Relaxed structures from a DFT study of an adatom of Al on free-standing monolayer 2H-MoTe2

They can include metastable forms and reference structures, such as a clean host or a free molecule. Learned potentials proposed many of the starting structures, and made any amorphous part.

A slab (AlMo36Te72, charge +1), relaxed in r2SCAN+rVV10:
109
Lattice="21.2375 0 0 -10.6187 18.3922 0 0 0 20" pbc="T T F"
Te 0.005 2.046 7.211
Te 3.54 2.047 7.198
Te 7.08 2.046 7.187
Te 10.62 2.047 7.198
Te 14.155 2.046 7.211
Te -1.765 5.097 7.212
Te 1.773 5.107 7.198
Te 5.311 5.11 7.185
Te 8.848 5.11 7.185
Te 12.387 5.107 7.198
Te 15.925 5.097 7.212
Te -3.539 8.163 7.201
Te 0.002 8.173 7.191
Te 3.542 8.174 7.188
Te 7.08 8.173 7.185
Te 10.618 8.174 7.188
Te 14.158 8.173 7.191
Te -5.31 11.239 7.192
Te -1.767 11.239 7.192
Te 1.773 11.24 7.19
Te 5.313 11.239 7.198
Te 8.847 11.239 7.198
Te 12.387 11.24 7.19
Te -7.089 14.311 7.201
Te -3.539 14.307 7.192
Te 0.011 14.311 7.201
Te 3.553 14.308 7.213
Te 7.08 14.3 7.211
Te 10.607 14.308 7.212
Te -8.857 17.381 7.212
Te -5.31 17.373 7.19
Te -1.768 17.373 7.19
Te 1.779 17.381 7.212
Te 17.699 2.025 7.271
Te 5.326 17.38 7.271
Te 8.833 17.38 7.272
Mo 0.019 0.03 9.025
Mo 3.548 0.003 8.995
Mo 7.08 0.003 8.985
Mo 10.612 0.004 8.995
Mo 14.141 0.03 9.025
Mo -1.734 3.066 9.025
Mo 1.775 3.069 9.004
Mo 5.314 3.07 8.985
Mo 8.846 3.07 8.985
Mo 12.384 3.069 9.004
Mo 15.894 3.066 9.025
Mo 0.008 6.136 8.995
Mo 3.546 6.132 8.985
Mo 7.08 6.131 8.982
Mo 10.614 6.132 8.985
Mo 14.152 6.136 8.995
Mo 17.699 6.118 9.004
Mo -1.766 9.194 8.988
Mo 1.772 9.196 8.985
Mo 5.313 9.191 8.985
Mo 8.847 9.19 8.985
Mo 12.387 9.195 8.985
Mo 15.926 9.194 8.988
Mo -3.539 12.262 8.986
Mo 0.005 12.26 8.988
Mo 3.539 12.253 8.995
Mo 7.079 12.256 9.004
Mo 10.621 12.254 8.995
Mo 14.155 12.26 8.988
Mo -5.309 15.332 8.988
Mo -1.769 15.331 8.988
Mo 1.782 15.334 9.004
Mo 5.328 15.297 9.025
Mo 8.833 15.296 9.025
Mo 12.377 15.334 9.004
Mo 17.698 0.001 9.095
Te 3.558 2.05 10.789
Te 7.08 2.047 10.781
Te 10.602 2.05 10.789
Te 0.037 2.065 10.83
Te 14.123 2.065 10.83
Te 17.699 2.116 10.823
Te -1.752 5.133 10.801
Te 1.784 5.122 10.79
Te 5.315 5.112 10.781
Te 8.844 5.112 10.781
Te 12.375 5.122 10.789
Te 15.911 5.133 10.801
Te -3.539 8.178 10.785
Te 0.006 8.183 10.786
Te 3.543 8.173 10.781
Te 7.08 8.169 10.782
Te 10.617 8.173 10.781
Te 14.154 8.182 10.786
Te -5.308 11.24 10.782
Te -1.77 11.24 10.782
Te 1.766 11.232 10.787
Te 5.306 11.222 10.789
Te 8.854 11.222 10.789
Te 12.394 11.232 10.787
Te -7.075 14.303 10.785
Te -3.539 14.305 10.782
Te -0.003 14.304 10.785
Te 3.529 14.278 10.801
Te 7.08 14.263 10.83
Te 10.631 14.279 10.802
Te 5.247 17.335 10.823
Te 8.912 17.334 10.822
Te -8.819 17.374 10.802
Te -5.299 17.371 10.786
Te -1.778 17.371 10.786
Te 1.741 17.374 10.802
Al 17.699 0 12.815

A slab (AlMo36Te72, charge +1), relaxed in r2SCAN+rVV10:
109
Lattice="21.2375 0 0 -10.6187 18.3922 0 0 0 20" pbc="T T F"
Te 0.006 2.047 7.128
Te 3.546 2.049 7.105
Te 7.082 2.046 7.098
Te 10.617 2.047 7.097
Te 14.155 2.05 7.104
Te 17.695 2.047 7.126
Te -1.769 5.105 7.111
Te 1.778 5.111 7.104
Te 5.314 5.111 7.1
Te 8.85 5.111 7.096
Te 12.386 5.112 7.099
Te 15.922 5.111 7.105
Te -3.541 8.17 7.105
Te 0.003 8.17 7.105
Te 3.543 8.175 7.097
Te 7.082 8.174 7.095
Te 10.619 8.174 7.096
Te 14.157 8.176 7.099
Te -5.31 11.24 7.1
Te -1.769 11.238 7.101
Te 1.772 11.239 7.098
Te 5.311 11.237 7.096
Te 8.851 11.236 7.1
Te 12.389 11.238 7.099
Te -7.084 14.306 7.106
Te -3.541 14.307 7.101
Te 0.002 14.307 7.1
Te 3.546 14.306 7.103
Te 7.083 14.299 7.103
Te 10.618 14.299 7.105
Te -8.852 17.373 7.112
Te -5.312 17.375 7.106
Te -1.769 17.373 7.099
Te 1.774 17.375 7.103
Te 5.315 17.374 7.11
Te 8.85 17.366 7.127
Mo 3.536 0.008 8.905
Mo 7.082 0.005 8.896
Mo 10.619 0.005 8.895
Mo 14.163 0.008 8.902
Mo -1.77 3.077 8.919
Mo 1.793 3.079 8.907
Mo 5.317 3.068 8.899
Mo 8.849 3.069 8.894
Mo 12.383 3.069 8.898
Mo 15.909 3.077 8.906
Mo 0.006 6.124 8.904
Mo 3.545 6.136 8.898
Mo 7.083 6.133 8.894
Mo 10.617 6.133 8.894
Mo 14.154 6.136 8.898
Mo 17.695 6.125 8.904
Mo -1.769 9.193 8.897
Mo 1.775 9.196 8.895
Mo 5.314 9.195 8.893
Mo 8.85 9.193 8.894
Mo 12.387 9.195 8.895
Mo 15.925 9.195 8.897
Mo -3.54 12.262 8.895
Mo 0.002 12.261 8.894
Mo 3.544 12.258 8.894
Mo 7.079 12.255 8.897
Mo 10.621 12.255 8.899
Mo 14.156 12.259 8.897
Mo -5.312 15.329 8.898
Mo -1.769 15.329 8.895
Mo 1.774 15.33 8.896
Mo 5.319 15.327 8.902
Mo 8.85 15.303 8.906
Mo 12.381 15.328 8.905
Mo -10.608 18.387 8.92
Mo 7.07 18.388 8.918
Te 7.088 2.046 10.693
Te 10.613 2.046 10.692
Te 0.015 2.053 10.693
Te 3.563 2.051 10.701
Te 14.137 2.05 10.699
Te 17.684 2.052 10.693
Te -1.768 5.126 10.708
Te 1.788 5.126 10.701
Te 5.319 5.115 10.692
Te 8.85 5.112 10.69
Te 12.381 5.114 10.693
Te 15.913 5.125 10.7
Te -3.542 8.178 10.693
Te 0.005 8.178 10.691
Te 3.546 8.181 10.692
Te 7.082 8.174 10.69
Te 10.618 8.174 10.691
Te 14.154 8.18 10.693
Te -5.308 11.24 10.692
Te -1.768 11.241 10.69
Te 1.771 11.24 10.69
Te 5.308 11.233 10.691
Te 8.849 11.231 10.692
Te 12.391 11.233 10.694
Te -7.077 14.301 10.693
Te -3.538 14.306 10.691
Te 0.001 14.306 10.689
Te 3.54 14.301 10.69
Te 7.074 14.283 10.699
Te 10.625 14.283 10.701
Te -8.834 17.363 10.709
Te -5.303 17.373 10.693
Te -1.768 17.371 10.691
Te 1.766 17.372 10.691
Te 5.295 17.362 10.706
Te 8.849 17.354 10.693
Al 19.467 1.023 12.905

A slab (AlMo36Te72, net moment 1 μB), relaxed in r2SCAN+rVV10:
109
Lattice="21.2375 0 0 -10.6187 18.3922 0 0 0 20" pbc="T T F"
Te 7.078 2.043 7.245
Te 0.012 2.091 7.231
Te 5.31 5.112 7.241
Te 8.85 5.107 7.243
Te -0.003 8.176 7.244
Te 3.534 8.174 7.24
Te 7.076 8.17 7.24
Te 10.616 8.175 7.247
Te 14.158 8.167 7.248
Te -1.769 11.235 7.246
Te 1.763 11.236 7.242
Te 12.385 11.241 7.249
Te -7.07 14.299 7.24
Te -3.535 14.303 7.247
Te 7.032 14.265 7.224
Te -1.765 17.37 7.247
Te 10.625 2.042 7.255
Te 14.168 2.035 7.276
Te 17.715 2.006 7.332
Te 3.533 2.057 7.259
Te -1.767 5.101 7.275
Te 1.774 5.123 7.251
Te 12.391 5.101 7.254
Te 15.929 5.087 7.271
Te -3.54 8.161 7.254
Te -5.309 11.234 7.251
Te 5.296 11.225 7.253
Te 8.832 11.24 7.26
Te 0.008 14.306 7.255
Te 3.541 14.3 7.273
Te 10.61 14.312 7.292
Te -8.85 17.376 7.279
Te -5.311 17.369 7.253
Te 1.787 17.376 7.269
Te 5.346 17.367 7.334
Te 8.882 17.347 7.387
Mo 7.086 0 9.04
Mo 10.618 -0.001 9.05
Mo 5.314 3.075 9.04
Mo 8.848 3.065 9.04
Mo 0.01 6.147 9.05
Mo 3.545 6.14 9.04
Mo 7.08 6.13 9.036
Mo 10.618 6.128 9.04
Mo -1.769 9.192 9.043
Mo 1.764 9.196 9.04
Mo 5.302 9.18 9.04
Mo 8.838 9.187 9.04
Mo 12.391 9.192 9.04
Mo 15.928 9.187 9.043
Mo 3.524 12.24 9.05
Mo -7.076 12.263 9.044
Mo -3.534 12.257 9.04
Mo 0.001 12.256 9.043
Mo -5.306 15.314 9.044
Mo -1.766 15.326 9.043
Mo 3.556 0.015 9.05
Mo 14.152 0.014 9.084
Mo 0.077 0.151 9.082
Mo -1.721 3.066 9.081
Mo 1.761 3.096 9.06
Mo 12.39 3.064 9.06
Mo 15.911 3.058 9.084
Mo 14.155 6.129 9.05
Mo 17.695 6.123 9.06
Mo 10.614 12.236 9.05
Mo 7.046 12.254 9.06
Mo 8.728 15.183 9.082
Mo -8.796 15.311 9.062
Mo 1.771 15.329 9.059
Mo 5.326 15.275 9.081
Mo 7.079 18.39 9.161
Te 7.078 2.044 10.833
Te 10.606 2.045 10.842
Te 3.552 2.06 10.839
Te 1.786 5.138 10.847
Te 5.314 5.114 10.834
Te 8.846 5.109 10.833
Te 12.379 5.116 10.844
Te -3.54 8.178 10.843
Te 0.001 8.186 10.843
Te 3.534 8.174 10.838
Te 7.075 8.166 10.836
Te 10.616 8.174 10.832
Te 14.154 8.178 10.84
Te -5.306 11.235 10.833
Te -1.771 11.237 10.837
Te 1.756 11.227 10.844
Te 5.288 11.207 10.845
Te 8.839 11.222 10.839
Te 12.391 11.232 10.839
Te -3.534 14.3 10.836
Te -0.007 14.298 10.841
Te 10.633 14.279 10.836
Te 8.966 17.299 10.816
Te -8.809 17.373 10.848
Te -5.3 17.368 10.834
Te -1.775 17.368 10.839
Te 0.043 2.112 10.926
Te 14.133 2.055 10.882
Te 17.717 2.111 10.889
Te -1.753 5.137 10.851
Te 15.915 5.126 10.857
Te 7.029 14.227 10.934
Te -7.053 14.289 10.86
Te 3.516 14.271 10.852
Te 5.256 17.313 10.886
Te 1.746 17.368 10.858
Al 7.186 18.324 12.776

A slab (AlMo36Te72, net moment 1 μB), relaxed in r2SCAN+rVV10:
109
Lattice="21.2375 0 0 -10.6187 18.3922 0 0 0 20" pbc="T T F"
Te 10.621 2.045 7.244
Te 17.687 2.098 7.226
Te 8.848 5.108 7.242
Te 12.388 5.113 7.239
Te -3.537 8.179 7.241
Te 3.539 8.169 7.246
Te 7.081 8.176 7.244
Te 10.622 8.172 7.239
Te 14.164 8.177 7.239
Te -5.304 11.239 7.241
Te -1.771 11.239 7.245
Te 1.768 11.236 7.248
Te 5.312 11.242 7.249
Te -0.004 14.306 7.248
Te 3.531 14.3 7.239
Te 10.661 14.269 7.226
Te -1.774 17.373 7.246
Te 1.773 17.371 7.249
Te -0.018 2.01 7.332
Te 3.53 2.038 7.275
Te 7.073 2.044 7.253
Te 14.167 2.058 7.258
Te -1.773 5.106 7.272
Te 1.768 5.09 7.269
Te 5.307 5.103 7.253
Te 15.924 5.126 7.25
Te 0 8.165 7.253
Te 8.865 11.24 7.258
Te 12.401 11.228 7.25
Te -7.083 14.304 7.272
Te -3.548 14.31 7.253
Te 7.087 14.308 7.284
Te -8.887 17.371 7.332
Te -5.327 17.379 7.268
Te 5.316 17.375 7.284
Te 8.815 17.351 7.386
Mo 7.08 0.002 9.049
Mo 10.615 0.001 9.038
Mo 14.141 0.017 9.049
Mo 8.849 3.067 9.038
Mo 12.386 3.078 9.038
Mo 3.542 6.131 9.049
Mo 7.08 6.131 9.038
Mo 10.619 6.131 9.034
Mo 14.151 6.143 9.038
Mo -3.549 6.152 9.048
Mo -5.304 9.199 9.038
Mo -1.772 9.195 9.041
Mo 1.769 9.191 9.041
Mo 5.308 9.192 9.038
Mo 8.858 9.187 9.038
Mo 12.396 9.184 9.038
Mo -7.065 12.243 9.048
Mo 7.085 12.239 9.049
Mo -3.541 12.26 9.041
Mo -0.005 12.259 9.039
Mo 3.532 12.264 9.042
Mo -1.775 15.329 9.042
Mo 1.768 15.319 9.042
Mo 3.545 0.017 9.082
Mo 17.628 0.165 9.081
Mo 1.787 3.061 9.082
Mo 5.309 3.065 9.058
Mo 15.938 3.098 9.058
Mo 19.417 3.073 9.08
Mo 0.003 6.127 9.058
Mo 10.652 12.254 9.058
Mo 8.956 15.184 9.081
Mo -5.311 15.332 9.058
Mo 5.263 15.3 9.061
Mo 12.37 15.28 9.08
Mo 0 0 9.16
Te 7.092 2.047 10.842
Te 10.621 2.046 10.831
Te 14.148 2.061 10.837
Te 5.319 5.118 10.842
Te 8.852 5.111 10.83
Te 12.384 5.116 10.833
Te 15.912 5.142 10.844
Te -3.541 8.19 10.842
Te 0 8.181 10.84
Te 3.543 8.18 10.837
Te 7.082 8.175 10.831
Te 10.623 8.167 10.833
Te 14.163 8.177 10.836
Te -5.297 11.231 10.842
Te -1.769 11.24 10.835
Te 1.765 11.236 10.833
Te 5.305 11.233 10.835
Te 8.859 11.222 10.837
Te 12.409 11.209 10.844
Te -3.534 14.301 10.841
Te -0.005 14.303 10.833
Te 7.064 14.274 10.841
Te 8.731 17.302 10.814
Te -1.764 17.371 10.837
Te 1.762 17.37 10.835
Te 5.275 17.372 10.841
Te -0.02 2.116 10.886
Te 3.564 2.058 10.881
Te 17.656 2.12 10.928
Te -1.786 5.143 10.85
Te 1.782 5.129 10.856
Te 10.664 14.231 10.929
Te -7.058 14.274 10.85
Te 3.514 14.29 10.858
Te -8.797 17.317 10.886
Te -5.286 17.371 10.856
Al 10.51 18.33 12.774

A slab (AlMo36Te72, net moment 1 μB), relaxed in r2SCAN+rVV10:
109
Lattice="21.2375 0 0 -10.6187 18.3922 0 0 0 20" pbc="T T F"
Te 0.008 2.048 7.232
Te 3.541 2.045 7.226
Te 7.08 2.045 7.214
Te 10.619 2.045 7.226
Te 14.152 2.048 7.233
Te -1.764 5.101 7.238
Te 1.772 5.109 7.226
Te 5.312 5.11 7.21
Te 8.848 5.11 7.21
Te 12.388 5.109 7.225
Te 15.924 5.101 7.238
Te -3.539 8.166 7.227
Te 0.001 8.176 7.214
Te 3.541 8.174 7.214
Te 7.08 8.173 7.21
Te 10.618 8.174 7.214
Te 14.158 8.176 7.214
Te -5.309 11.239 7.216
Te -1.769 11.24 7.216
Te 1.769 11.239 7.214
Te 5.311 11.239 7.225
Te 8.848 11.239 7.226
Te 12.39 11.239 7.214
Te -7.086 14.309 7.227
Te -3.539 14.306 7.216
Te 0.008 14.309 7.226
Te 3.55 14.305 7.238
Te 7.08 14.297 7.232
Te 10.61 14.305 7.237
Te -8.852 17.379 7.237
Te -5.307 17.37 7.214
Te -1.77 17.37 7.214
Te 1.775 17.379 7.237
Te 17.699 2.031 7.302
Te 5.321 17.377 7.301
Te 8.839 17.377 7.302
Mo 0.034 0.04 9.048
Mo 3.555 -0.002 9.017
Mo 7.08 0 9.008
Mo 10.606 -0.001 9.017
Mo 14.127 0.039 9.048
Mo -1.718 3.075 9.048
Mo 1.775 3.068 9.027
Mo 5.315 3.072 9.008
Mo 8.845 3.072 9.009
Mo 12.385 3.068 9.027
Mo 15.879 3.074 9.048
Mo 0.006 6.144 9.018
Mo 3.548 6.132 9.009
Mo 7.08 6.131 9.005
Mo 10.612 6.132 9.009
Mo 14.153 6.144 9.018
Mo 17.699 6.124 9.027
Mo -1.765 9.197 9.011
Mo 1.77 9.197 9.008
Mo 5.313 9.19 9.009
Mo 8.847 9.19 9.009
Mo 12.389 9.197 9.008
Mo 15.925 9.197 9.011
Mo -3.539 12.262 9.008
Mo 0.002 12.258 9.011
Mo 3.532 12.25 9.017
Mo 7.079 12.257 9.027
Mo 10.628 12.251 9.017
Mo 14.158 12.258 9.011
Mo -5.306 15.33 9.011
Mo -1.772 15.33 9.011
Mo 1.776 15.331 9.026
Mo 5.328 15.28 9.048
Mo 8.832 15.279 9.048
Mo 12.383 15.33 9.026
Mo 17.697 0.001 9.111
Te 3.559 2.047 10.808
Te 7.08 2.046 10.801
Te 10.601 2.048 10.808
Te 17.699 2.121 10.832
Te -1.751 5.137 10.822
Te 1.783 5.123 10.808
Te 5.315 5.112 10.803
Te 8.845 5.112 10.803
Te 12.377 5.123 10.808
Te 15.911 5.137 10.822
Te -3.539 8.182 10.805
Te 0.004 8.186 10.809
Te 3.542 8.174 10.801
Te 7.08 8.169 10.803
Te 10.618 8.174 10.801
Te 14.155 8.186 10.808
Te -5.307 11.241 10.804
Te -1.771 11.241 10.803
Te 1.763 11.231 10.809
Te 5.304 11.223 10.808
Te 8.855 11.223 10.807
Te 12.397 11.231 10.809
Te -7.072 14.302 10.805
Te -3.539 14.303 10.803
Te -0.006 14.302 10.805
Te 3.526 14.276 10.821
Te 10.634 14.276 10.822
Te 5.243 17.332 10.833
Te 8.916 17.333 10.83
Te -8.815 17.373 10.822
Te -5.297 17.368 10.809
Te -1.78 17.368 10.808
Te 1.738 17.373 10.822
Te 0.039 2.066 10.856
Te 14.121 2.066 10.855
Te 7.08 14.261 10.856
Al 17.7 0 12.79

A slab (AlMo36Te72, charge +1), relaxed in HSE06:
109
Lattice="21.0747 0 0 -10.5374 18.2512 0 0 0 20" pbc="T T F"
Te 0.005 2.029 7.184
Te 3.513 2.03 7.172
Te 7.026 2.028 7.163
Te 10.538 2.03 7.172
Te 14.047 2.03 7.184
Te 17.563 2.01 7.238
Te -1.751 5.058 7.185
Te 1.759 5.068 7.171
Te 5.271 5.07 7.16
Te 8.781 5.07 7.16
Te 12.292 5.068 7.172
Te 15.802 5.058 7.185
Te -3.512 8.1 7.175
Te 0.002 8.11 7.165
Te 3.514 8.111 7.162
Te 7.026 8.11 7.159
Te 10.537 8.111 7.162
Te 14.049 8.11 7.165
Te -5.27 11.153 7.168
Te -1.754 11.153 7.168
Te 1.759 11.153 7.165
Te 5.272 11.152 7.171
Te 8.78 11.153 7.172
Te 12.293 11.153 7.166
Te -7.034 14.201 7.177
Te -3.512 14.197 7.168
Te 0.011 14.201 7.176
Te 3.525 14.197 7.185
Te 7.026 14.191 7.184
Te 10.526 14.197 7.185
Te -8.788 17.246 7.186
Te -5.268 17.239 7.166
Te -1.755 17.239 7.166
Te 1.765 17.247 7.186
Te 5.284 17.246 7.238
Te 8.767 17.246 7.238
Mo 7.026 6.084 8.949
Mo 0.016 0.027 8.99
Mo 3.52 0.002 8.963
Mo 7.026 0.002 8.954
Mo 10.531 0.002 8.962
Mo 14.035 0.027 8.99
Mo -1.724 3.041 8.989
Mo 1.761 3.044 8.969
Mo 5.273 3.046 8.953
Mo 8.779 3.046 8.953
Mo 12.29 3.044 8.97
Mo 15.775 3.041 8.989
Mo 0.007 6.088 8.961
Mo 3.518 6.084 8.952
Mo 10.533 6.084 8.953
Mo 14.045 6.088 8.961
Mo 17.563 6.07 8.97
Mo -1.752 9.123 8.956
Mo 1.758 9.124 8.952
Mo 5.272 9.121 8.952
Mo 8.78 9.12 8.952
Mo 12.292 9.125 8.953
Mo 15.803 9.123 8.956
Mo -3.512 12.167 8.954
Mo 0.005 12.166 8.956
Mo 3.512 12.159 8.961
Mo 7.025 12.162 8.969
Mo 10.539 12.16 8.962
Mo 14.047 12.165 8.957
Mo -5.268 15.214 8.957
Mo -1.755 15.213 8.957
Mo 1.769 15.216 8.97
Mo 5.286 15.182 8.989
Mo 8.766 15.181 8.989
Mo 12.282 15.215 8.971
Mo 17.563 -0.001 9.051
Te 3.529 2.033 10.749
Te 7.026 2.03 10.742
Te 10.522 2.033 10.749
Te 1.77 5.081 10.748
Te 5.274 5.073 10.741
Te 8.777 5.073 10.741
Te 12.282 5.081 10.748
Te -3.512 8.114 10.745
Te 0.006 8.118 10.746
Te 3.515 8.11 10.74
Te 7.026 8.106 10.741
Te 10.536 8.11 10.741
Te 14.046 8.119 10.747
Te 1.753 11.145 10.746
Te 5.266 11.136 10.748
Te 8.785 11.137 10.748
Te 12.298 11.145 10.747
Te -5.268 11.153 10.743
Te -1.755 11.153 10.742
Te -7.022 14.194 10.746
Te -3.511 14.195 10.743
Te -0.001 14.194 10.745
Te -5.259 17.238 10.748
Te -1.764 17.237 10.748
Te 0.035 2.048 10.785
Te 14.017 2.048 10.786
Te 17.563 2.092 10.777
Te -1.739 5.09 10.76
Te 15.791 5.09 10.76
Te 3.503 14.17 10.76
Te 7.026 14.155 10.785
Te 10.548 14.171 10.761
Te -8.754 17.24 10.761
Te 1.731 17.24 10.761
Te 5.214 17.205 10.778
Te 8.837 17.205 10.778
Al 17.564 0.002 12.841

A slab (AlMo36Te72, net moment 1 μB), relaxed in HSE06:
109
Lattice="21.0747 0 0 -10.5374 18.2512 0 0 0 20" pbc="T T F"
Te 3.506 2.044 7.244
Te 7.024 2.029 7.231
Te 10.543 2.029 7.238
Te 0.012 2.089 7.202
Te 1.762 5.089 7.235
Te 5.27 5.076 7.224
Te 8.782 5.07 7.227
Te 12.296 5.064 7.237
Te -3.512 8.103 7.237
Te -0.003 8.117 7.227
Te 3.506 8.115 7.225
Te 7.021 8.108 7.223
Te 10.536 8.113 7.232
Te 14.051 8.107 7.231
Te -5.268 11.149 7.235
Te 5.253 11.139 7.236
Te -1.756 11.153 7.231
Te 1.748 11.152 7.226
Te 8.764 11.154 7.244
Te 12.293 11.155 7.233
Te -7.007 14.186 7.213
Te -3.507 14.196 7.234
Te 0.007 14.199 7.238
Te 6.972 14.153 7.199
Te -5.268 17.237 7.235
Te -1.75 17.239 7.231
Te 14.059 2.022 7.259
Te 17.58 1.996 7.311
Te -1.754 5.068 7.257
Te 15.807 5.052 7.252
Te 3.513 14.193 7.257
Te 10.531 14.2 7.278
Te -8.783 17.243 7.273
Te 1.772 17.245 7.252
Te 5.304 17.236 7.312
Te 8.816 17.216 7.369
Mo 3.537 0.019 9.027
Mo 7.032 -0.001 9.017
Mo 10.537 0.002 9.026
Mo 8.782 3.044 9.017
Mo 12.294 3.042 9.035
Mo 1.746 3.078 9.035
Mo 5.272 3.057 9.017
Mo 0.009 6.105 9.026
Mo 3.52 6.097 9.017
Mo 7.025 6.085 9.013
Mo 10.537 6.082 9.017
Mo 14.047 6.084 9.026
Mo 17.558 6.081 9.034
Mo -1.756 9.125 9.02
Mo 1.75 9.129 9.017
Mo 5.261 9.111 9.017
Mo 8.768 9.117 9.017
Mo 12.299 9.123 9.017
Mo 15.807 9.118 9.02
Mo 3.495 12.148 9.026
Mo 10.535 12.138 9.026
Mo -7.019 12.171 9.021
Mo -3.507 12.165 9.018
Mo 0.001 12.165 9.02
Mo 6.988 12.16 9.035
Mo -8.709 15.177 9.038
Mo -5.266 15.2 9.021
Mo -1.75 15.212 9.02
Mo 1.756 15.215 9.035
Mo 14.044 0.014 9.058
Mo 17.558 0.003 9.13
Mo 0.068 0.179 9.057
Mo -1.709 3.047 9.055
Mo 15.791 3.039 9.057
Mo 8.648 15.06 9.056
Mo 5.284 15.163 9.056
Te 3.523 2.047 10.807
Te 7.024 2.031 10.801
Te 10.526 2.032 10.812
Te 14.027 2.042 10.846
Te -1.742 5.101 10.818
Te 1.773 5.104 10.815
Te 5.274 5.078 10.805
Te 8.779 5.072 10.802
Te 12.285 5.079 10.812
Te 15.794 5.088 10.824
Te -3.512 8.117 10.812
Te 0 8.126 10.813
Te 3.507 8.114 10.807
Te 7.021 8.104 10.806
Te 10.535 8.113 10.8
Te 14.047 8.116 10.809
Te -5.265 11.149 10.803
Te 1.742 11.144 10.814
Te 5.246 11.122 10.814
Te 8.771 11.137 10.807
Te 12.299 11.146 10.808
Te -1.758 11.154 10.807
Te -6.992 14.177 10.84
Te -3.506 14.194 10.805
Te -0.006 14.192 10.812
Te 3.49 14.166 10.819
Te 10.552 14.168 10.801
Te -8.745 17.241 10.806
Te -5.258 17.237 10.807
Te -1.76 17.238 10.81
Te 1.734 17.238 10.826
Te 8.894 17.17 10.776
Te 0.042 2.111 10.903
Te 17.582 2.095 10.853
Te 6.969 14.116 10.906
Te 5.22 17.186 10.852
Al 7.149 18.183 12.801

A slab (AlMo36Te72, net moment 1 μB), relaxed in HSE06:
109
Lattice="21.0747 0 0 -10.5374 18.2512 0 0 0 20" pbc="T T F"
Te 0.011 2.034 7.172
Te 3.514 2.027 7.174
Te 7.026 2.027 7.162
Te 10.537 2.027 7.174
Te 14.041 2.033 7.173
Te 17.564 2.032 7.226
Te -1.749 5.069 7.177
Te 1.757 5.071 7.174
Te 5.27 5.07 7.159
Te 8.781 5.07 7.16
Te 12.295 5.071 7.174
Te 15.801 5.068 7.177
Te -3.512 8.104 7.176
Te 0.001 8.115 7.162
Te 3.513 8.112 7.163
Te 7.026 8.111 7.159
Te 10.539 8.112 7.162
Te 14.051 8.115 7.162
Te -5.268 11.153 7.163
Te -1.756 11.153 7.163
Te 1.754 11.151 7.161
Te 5.268 11.153 7.174
Te 8.783 11.153 7.174
Te 12.298 11.152 7.162
Te -7.03 14.199 7.175
Te -3.512 14.195 7.163
Te 0.007 14.198 7.175
Te 3.517 14.191 7.176
Te 7.025 14.184 7.172
Te 10.534 14.191 7.176
Te -8.779 17.243 7.176
Te -5.265 17.235 7.161
Te -1.759 17.235 7.161
Te 1.755 17.243 7.177
Te 5.266 17.235 7.225
Te 8.784 17.236 7.226
Mo 5.274 3.046 8.95
Mo 8.778 3.046 8.95
Mo 3.519 6.085 8.95
Mo 7.026 6.084 8.947
Mo 10.533 6.086 8.95
Mo 5.271 9.12 8.95
Mo 8.781 9.119 8.95
Mo 0.05 0.041 8.979
Mo 14.002 0.04 8.979
Mo 17.561 0.001 9.002
Mo 1.76 3.043 8.965
Mo 12.292 3.043 8.965
Mo -1.696 3.064 8.98
Mo 15.748 3.063 8.979
Mo 0.001 6.1 8.958
Mo 14.051 6.1 8.958
Mo 17.563 6.073 8.965
Mo -1.751 9.128 8.953
Mo 1.755 9.127 8.95
Mo 12.296 9.127 8.95
Mo 15.803 9.128 8.953
Mo -3.512 12.167 8.95
Mo 0.001 12.162 8.952
Mo 3.499 12.159 8.958
Mo 7.025 12.164 8.964
Mo 10.552 12.159 8.958
Mo 14.051 12.162 8.952
Mo 5.28 15.147 8.979
Mo 8.771 15.146 8.979
Mo -5.263 15.212 8.952
Mo -1.76 15.212 8.952
Mo 1.765 15.214 8.964
Mo 12.285 15.215 8.964
Mo -7.01 18.243 8.958
Mo -3.512 18.249 8.95
Mo -0.014 18.243 8.958
Te 3.528 2.029 10.739
Te 7.026 2.029 10.736
Te 10.523 2.029 10.739
Te 17.564 2.08 10.745
Te 1.766 5.082 10.74
Te 5.274 5.072 10.737
Te 8.778 5.072 10.737
Te 12.286 5.082 10.739
Te -3.512 8.115 10.738
Te 0.004 8.122 10.745
Te 3.514 8.111 10.736
Te 7.026 8.107 10.737
Te 10.537 8.111 10.736
Te 14.048 8.122 10.745
Te 1.749 11.146 10.744
Te 5.263 11.14 10.739
Te 8.788 11.14 10.739
Te 12.302 11.146 10.744
Te -5.266 11.154 10.739
Te -1.758 11.154 10.739
Te -7.021 14.193 10.737
Te -3.512 14.193 10.739
Te -0.003 14.193 10.737
Te -5.257 17.234 10.744
Te -1.766 17.234 10.744
Te 5.225 17.211 10.745
Te 8.826 17.212 10.744
Te 0.035 2.048 10.78
Te 14.017 2.047 10.78
Te -1.741 5.093 10.757
Te 15.792 5.092 10.757
Te 3.5 14.171 10.756
Te 7.025 14.156 10.78
Te 10.551 14.171 10.756
Te -8.753 17.238 10.756
Te 1.73 17.238 10.756
Al 17.565 -0.001 12.841
